Relaxed point defects in MgIn2O4 (P4122)

Each is one defect in a periodic cell, named by the atoms that it adds and removes. Nearby atoms may have rearranged, and its site needn't be the most stable one. Unless it was free, the lattice is the bulk crystal's, which may come from another functional.

In in place of one O atom (In33Mg16O63, charge +3), loosely relaxed in r2SCAN:
112
Lattice="-12.5553 0 0 0 -12.5553 0 -6.2777 -6.2777 8.8833" pbc="T T T"
O -4.875 -12.41 0.036
O -7.843 -9.588 0.025
O -1.602 -9.57 0.031
Mg -12.536 -4.793 0.005
In -3.078 -4.84 0.014
O -7.788 -3.299 0.018
O -1.507 -3.29 0.045
O -7.855 -12.418 0.128
O -1.597 -12.445 0.129
O -7.791 -6.171 0.082
O -1.463 -6.223 0.15
Mg -6.201 -4.834 0.069
In -4.706 -7.901 1.134
In -11.009 -7.814 1.11
In -4.693 -1.662 1.072
In -11.085 -1.549 1.086
Mg -8.086 -12.666 2.139
O -12.715 -11.026 2.085
O -9.296 -11.023 2.141
O -12.637 -4.753 2.09
O -6.375 -4.735 2.086
Mg -1.534 -12.564 2.168
O -3.186 -11.027 2.182
In -14.052 -9.385 2.167
In -7.79 -9.425 2.207
O -9.262 -7.833 2.24
Mg -14.02 -6.286 2.232
Mg -7.778 -6.288 2.203
O -9.255 -4.766 2.154
O -2.96 -4.753 2.205
In -7.793 -3.154 2.204
In -14.037 -3.146 2.211
O -9.355 -1.61 2.244
O -2.993 -14.09 2.263
O -6.39 -13.939 2.283
O -6.38 -7.832 2.338
O -2.973 -7.827 2.303
O -12.694 -14.038 2.372
In -5.496 -11.555 2.416
O -12.637 -7.828 2.387
In -11.042 -10.981 3.314
In -10.985 -4.715 3.316
In -4.73 -4.72 3.312
O -7.851 -12.623 4.208
O -14.29 -12.464 4.321
In -3.481 -10.87 4.28
O -14.06 -6.401 4.32
O -7.817 -6.368 4.281
O -14.103 -15.498 4.389
O -7.84 -15.521 4.357
O -4.819 -15.507 4.44
In -9.464 -14.054 4.432
In -3.19 -14.112 4.413
Mg -12.569 -14.047 4.429
Mg -6.347 -14.044 4.41
O -4.784 -12.546 4.359
O -14.266 -9.467 4.412
O -7.822 -9.271 4.369
Mg -12.523 -7.754 4.446
In -9.417 -7.77 4.416
Mg -6.296 -7.763 4.43
O -11.057 -15.528 4.464
O -11.055 -9.275 4.511
O -4.721 -9.225 4.547
In -3.165 -7.682 4.469
O -11.019 -6.375 4.537
O -11.085 -12.619 4.58
O -4.791 -6.335 4.575
In -7.776 -11.01 5.522
In -14.173 -4.71 5.489
In -7.877 -4.724 5.512
In -13.78 -11.054 5.792
O -12.508 -14.036 6.505
O -6.228 -14.027 6.465
O -15.797 -11.01 6.549
O -12.457 -7.851 6.535
O -6.231 -7.756 6.521
In -11.102 -15.683 6.618
In -4.858 -15.675 6.633
O -15.905 -14.06 6.569
O -9.579 -14.116 6.596
O -15.863 -7.758 6.641
O -9.582 -7.753 6.627
Mg -11.084 -6.275 6.586
Mg -4.843 -6.233 6.65
O -15.895 -17.257 6.67
Mg -10.969 -12.597 6.707
Mg -4.829 -12.572 6.7
O -9.483 -11.048 6.718
In -10.937 -9.403 6.685
In -4.833 -9.326 6.725
O -12.49 -4.775 6.673
O -9.629 -4.749 6.681
O -6.253 -17.275 6.783
O -6.139 -11.021 6.782
O -12.234 -11.058 6.951
In -14.16 -14.112 7.754
In -7.847 -14.11 7.755
In -14.115 -7.815 7.772
In -7.85 -7.823 7.78
Mg -12.698 -17.31 8.615
O -17.374 -18.725 8.742
O -17.277 -12.454 8.735
In -15.783 -17.303 8.842
In -9.466 -17.325 8.828
O -11.128 -15.892 8.807
O -17.371 -15.818 8.813
O -10.959 -12.526 8.797
O -17.288 -9.579 8.839
Mg -6.338 -17.328 8.86
In -15.683 -11.054 8.873
O -10.957 -9.631 8.851

In in place of one O atom (In33Mg16O63, charge +5), loosely relaxed in r2SCAN:
112
Lattice="-12.5553 0 0 0 -12.5553 0 -6.2777 -6.2777 8.8833" pbc="T T T"
Mg -0.045 -11.031 0.005
Mg -6.215 -4.923 0.024
Mg -12.542 -4.771 0.009
O -7.762 -3.275 0.024
O -1.571 -3.276 0.048
O -7.801 -9.59 0.078
O -1.583 -9.545 0.061
O -7.807 -6.178 0.092
O -7.803 -12.407 0.167
O -4.88 -12.431 0.218
O -1.612 -12.425 0.16
O -1.436 -6.24 0.159
In -4.788 -1.944 0.851
In -11.057 -7.77 1.097
In -11.096 -1.541 1.103
In -4.712 -7.932 1.154
O -12.708 -11.003 2.099
O -12.66 -4.733 2.082
O -9.264 -4.746 2.142
O -6.358 -4.696 2.056
O -3.237 -13.959 2.242
Mg -8.071 -12.674 2.152
Mg -14.056 -12.528 2.191
O -9.234 -11.004 2.158
O -3.178 -10.979 2.222
In -14.029 -9.346 2.197
In -7.94 -9.283 2.194
Mg -14.029 -6.264 2.243
Mg -7.789 -6.241 2.209
O -2.997 -4.716 2.169
In -7.821 -3.164 2.198
In -14.078 -3.144 2.188
O -9.341 -1.598 2.238
O -6.301 -13.896 2.257
O -6.407 -7.845 2.33
O -2.983 -7.816 2.319
O -9.326 -7.723 2.253
O -12.748 -14.045 2.355
In -4.808 -12.302 2.358
O -12.647 -7.786 2.402
In -11.022 -10.99 3.302
In -11.001 -4.717 3.292
In -4.737 -4.686 3.327
O -7.798 -12.625 4.176
O -7.819 -15.516 4.341
O -14.34 -12.464 4.285
In -3.546 -10.743 4.337
O -7.838 -9.258 4.333
O -14.067 -6.376 4.326
O -7.822 -6.342 4.278
O -14.114 -15.502 4.354
Mg -12.549 -14.086 4.405
In -9.449 -14.049 4.425
O -4.778 -12.508 4.43
O -14.281 -9.439 4.426
Mg -12.539 -7.744 4.45
In -9.428 -7.728 4.44
Mg -6.311 -7.736 4.436
O -11.043 -15.537 4.454
O -4.807 -15.476 4.471
In -15.712 -14.12 4.491
Mg -6.361 -14.069 4.473
O -11.081 -12.645 4.539
O -11.05 -9.259 4.457
In -3.185 -7.628 4.483
O -11.043 -6.363 4.534
O -4.767 -9.134 4.578
O -4.816 -6.289 4.59
In -7.75 -11.005 5.487
In -14.168 -4.698 5.502
In -7.86 -4.71 5.524
In -13.811 -11.079 5.75
O -12.517 -14.085 6.482
O -6.215 -14.012 6.492
O -15.811 -10.977 6.549
O -6.266 -7.711 6.536
Mg -11.087 -6.28 6.532
In -11.098 -15.701 6.611
O -9.57 -14.151 6.58
O -15.895 -14.043 6.617
In -10.938 -9.481 6.577
O -12.436 -7.859 6.565
O -15.879 -17.234 6.696
In -4.847 -15.658 6.674
Mg -10.975 -12.641 6.674
Mg -4.832 -12.544 6.735
O -9.472 -11.105 6.659
O -9.621 -7.773 6.652
O -15.88 -7.718 6.658
Mg -4.861 -6.206 6.665
O -12.481 -4.794 6.691
O -9.63 -4.778 6.687
O -6.257 -17.244 6.816
O -6.147 -10.99 6.784
In -4.867 -9.275 6.753
O -12.254 -11.124 6.892
In -14.134 -14.116 7.768
In -7.847 -14.108 7.75
In -14.128 -7.804 7.758
In -7.875 -7.802 7.794
Mg -12.679 -17.306 8.613
O -17.285 -12.413 8.737
O -10.968 -9.838 8.7
O -17.366 -18.708 8.772
In -9.422 -17.278 8.803
O -11.125 -15.944 8.84
O -10.961 -12.603 8.762
In -9.334 -11.207 8.844
In -15.759 -17.313 8.854
O -17.337 -15.809 8.85
In -15.68 -11.031 8.859
O -17.3 -9.56 8.853

In in place of one O atom (In33Mg16O63, charge +4, atomic moments summing to 0.7 μB), loosely relaxed in r2SCAN:
112
Lattice="-12.5553 0 0 0 -12.5553 0 -6.2777 -6.2777 8.8833" pbc="T T T"
O -7.839 -9.58 0.047
O -1.601 -9.566 0.042
Mg -12.537 -4.785 0.004
O -7.779 -3.285 0.025
O -1.522 -3.29 0.043
O -7.839 -12.402 0.146
O -1.602 -12.443 0.136
O -7.793 -6.169 0.088
Mg -6.201 -4.855 0.061
O -4.888 -12.402 0.18
O -1.45 -6.232 0.153
In -4.666 -1.772 1.047
In -4.708 -7.909 1.138
In -11.039 -7.793 1.103
In -11.088 -1.55 1.088
Mg -8.105 -12.662 2.141
O -12.724 -11.022 2.091
O -9.281 -11.003 2.144
O -12.64 -4.752 2.086
O -6.368 -4.717 2.083
Mg -14.083 -12.568 2.175
O -3.214 -11.036 2.192
In -14.051 -9.375 2.176
In -7.885 -9.344 2.194
O -9.3 -7.774 2.246
Mg -14.023 -6.281 2.237
Mg -7.784 -6.263 2.208
O -9.254 -4.752 2.153
O -2.967 -4.748 2.195
In -7.802 -3.152 2.204
In -14.037 -3.15 2.208
O -9.351 -1.608 2.243
O -3.008 -14.085 2.266
O -6.345 -13.901 2.275
In -5.313 -11.82 2.332
O -6.396 -7.851 2.331
O -2.98 -7.83 2.308
O -12.697 -14.04 2.372
O -12.646 -7.821 2.393
In -11.047 -10.979 3.313
In -10.988 -4.709 3.304
In -4.725 -4.719 3.318
O -7.825 -12.613 4.183
O -14.307 -12.46 4.315
O -4.782 -12.545 4.338
In -3.494 -10.84 4.3
O -7.83 -9.271 4.343
O -14.064 -6.4 4.322
O -7.818 -6.361 4.282
O -14.096 -15.502 4.386
O -7.83 -15.514 4.351
O -4.813 -15.501 4.443
Mg -12.558 -14.06 4.424
In -9.457 -14.052 4.431
Mg -6.346 -14.052 4.43
In -3.175 -14.122 4.425
O -14.271 -9.464 4.415
Mg -12.528 -7.751 4.446
In -9.425 -7.751 4.428
Mg -6.3 -7.763 4.429
O -11.045 -15.531 4.466
O -11.053 -9.268 4.501
O -4.736 -9.212 4.549
In -3.171 -7.674 4.473
O -11.029 -6.368 4.527
O -11.078 -12.623 4.57
O -4.8 -6.332 4.577
In -7.768 -11.006 5.512
In -14.171 -4.71 5.486
In -7.872 -4.717 5.515
In -13.785 -11.059 5.787
O -12.507 -14.048 6.504
O -6.222 -14.021 6.47
O -12.447 -7.843 6.549
O -6.24 -7.75 6.52
Mg -11.088 -6.271 6.543
In -11.099 -15.686 6.617
In -4.854 -15.671 6.64
O -15.903 -14.052 6.573
O -9.573 -14.127 6.592
O -15.801 -11.005 6.551
O -15.866 -7.749 6.647
O -9.597 -7.748 6.642
O -15.889 -17.251 6.675
Mg -10.968 -12.606 6.699
Mg -4.829 -12.565 6.718
O -9.477 -11.061 6.701
In -10.936 -9.42 6.661
In -4.839 -9.316 6.732
Mg -4.85 -6.228 6.652
O -12.485 -4.783 6.675
O -9.634 -4.761 6.688
O -6.255 -17.265 6.791
O -6.139 -11.015 6.777
O -12.236 -11.072 6.939
In -14.158 -14.102 7.753
In -7.844 -14.112 7.754
In -14.117 -7.808 7.771
In -7.852 -7.822 7.783
Mg -12.711 -17.293 8.597
O -17.373 -18.721 8.749
O -17.278 -12.438 8.735
In -15.786 -17.303 8.839
In -9.449 -17.315 8.82
O -11.139 -15.919 8.83
O -17.365 -15.81 8.822
O -10.959 -12.547 8.789
O -10.958 -9.688 8.814
O -17.29 -9.574 8.841
Mg -6.336 -17.323 8.867
In -9.345 -11.147 8.882
In -15.682 -11.043 8.874

In in place of one Mg atom (In33Mg15O64, charge +1), loosely relaxed in r2SCAN:
112
Lattice="-12.5553 0 0 0 -12.5553 0 -6.2777 -6.2777 8.8833" pbc="T T T"
In -3.205 -11.064 0.018
O -7.793 -9.567 0.042
O -7.809 -3.298 0.043
O -1.53 -3.305 0.046
O -7.784 -12.481 0.131
O -1.574 -12.502 0.141
O -1.571 -9.557 0.056
O -7.799 -6.192 0.134
O -1.52 -6.19 0.134
In -10.992 -7.8 1.125
In -4.731 -7.826 1.109
In -10.983 -1.607 1.133
In -4.726 -1.566 1.114
O -12.662 -11.03 2.137
O -6.368 -11.032 2.084
O -12.642 -4.753 2.082
O -6.366 -4.756 2.082
Mg -7.76 -12.559 2.219
O -9.268 -11.022 2.154
O -2.988 -11.025 2.179
In -7.763 -9.414 2.22
Mg -14.045 -6.274 2.217
Mg -7.764 -6.277 2.216
O -9.259 -4.744 2.174
O -2.977 -4.747 2.171
In -14.048 -3.141 2.219
In -7.761 -3.14 2.215
O -12.647 -14.063 2.34
O -9.251 -14.085 2.267
O -2.984 -14.087 2.265
Mg -14.081 -12.572 2.258
In -14.09 -9.398 2.262
O -12.65 -7.818 2.345
O -9.258 -7.811 2.266
O -2.993 -7.799 2.267
O -6.366 -14.079 2.356
O -6.368 -7.799 2.357
In -4.739 -10.996 3.343
In -11 -4.72 3.327
In -4.719 -4.72 3.315
In -10.964 -10.997 3.36
O -14.081 -12.639 4.314
O -7.803 -12.639 4.307
O -14.076 -6.365 4.3
O -7.804 -6.368 4.304
O -14.083 -15.531 4.39
O -7.805 -15.532 4.394
Mg -12.555 -14.041 4.44
In -9.413 -14.046 4.441
Mg -6.277 -14.041 4.435
In -3.138 -14.038 4.436
O -14.092 -9.255 4.411
O -7.812 -9.257 4.397
Mg -12.556 -7.763 4.443
In -9.42 -7.769 4.439
Mg -6.278 -7.762 4.437
In -3.141 -7.762 4.443
O -11.02 -15.536 4.479
O -4.74 -15.533 4.467
O -11.028 -9.255 4.482
O -4.751 -9.253 4.485
O -11.03 -12.647 4.574
O -4.757 -12.644 4.578
O -11.03 -6.363 4.573
O -4.753 -6.362 4.564
In -14.094 -4.718 5.536
In -7.869 -4.717 5.517
In -14.116 -10.998 5.563
In -7.832 -10.997 5.55
O -12.465 -14.076 6.52
O -6.183 -14.095 6.531
O -12.467 -7.801 6.521
O -6.186 -7.783 6.537
In -4.742 -15.674 6.617
O -15.84 -14.076 6.61
O -9.576 -14.089 6.613
O -15.85 -7.809 6.614
O -9.582 -7.808 6.612
Mg -4.749 -6.293 6.618
O -9.565 -17.3 6.724
O -6.169 -17.307 6.739
In -11.07 -15.692 6.657
Mg -11.07 -12.555 6.661
Mg -4.787 -12.551 6.66
O -15.857 -11.024 6.707
O -9.574 -11.022 6.703
In -11.072 -9.419 6.663
In -4.786 -9.417 6.657
Mg -11.073 -6.282 6.659
O -15.846 -4.748 6.698
O -12.464 -17.31 6.795
O -12.468 -11.035 6.796
O -6.192 -11.031 6.796
In -7.849 -7.885 7.743
In -14.103 -14.105 7.769
In -7.84 -14.08 7.75
In -14.108 -7.845 7.765
O -17.312 -12.466 8.741
O -11.033 -12.468 8.743
O -17.257 -6.224 8.737
O -11.049 -6.202 8.746
O -17.261 -15.833 8.822
O -11.04 -15.844 8.837
O -17.302 -9.582 8.831
O -11.023 -9.575 8.836
In -15.629 -17.342 8.859
Mg -12.555 -17.346 8.881
In -6.276 -17.346 8.879
In -15.689 -11.07 8.878
Mg -12.555 -11.068 8.881
In -9.421 -11.069 8.882
Mg -6.277 -11.068 8.88
